Relaxed crystal structures

Ba4Sn3O10 (I4/mmm), relaxed in HSE06:
{"group": "I4/mmm", "cell": {"a": 4.135, "c": 29.739}, "sites": [["Ba", "4e", 0, 0, 0.4313], ["Ba", "4e", 0, 0, 0.297], ["Sn", "2a", 0, 0, 0], ["Sn", "4e", 0, 0, 0.1388], ["O", "4c", 0, 0.5, 0], ["O", "4e", 0, 0, 0.0692], ["O", "8g", 0, 0.5, 0.138], ["O", "4e", 0, 0, 0.2078]]}

MgSnO3 (Ibca), relaxed in HSE06:
{"group": "Ibca", "cell": {"a": 9.664, "b": 9.718, "c": 9.763}, "sites": [["Sn", "8b", 0.25, 0.25, 0.25], ["Sn", "8c", 0.4619, 0, 0.25], ["Mg", "8d", 0.25, 0.4645, 0], ["Mg", "8e", 0, 0.25, 0.4669], ["O", "16f", 0.3903, 0.1553, 0.3812], ["O", "16f", 0.3859, 0.3886, 0.1589], ["O", "16f", 0.161, 0.3845, 0.3858]]}
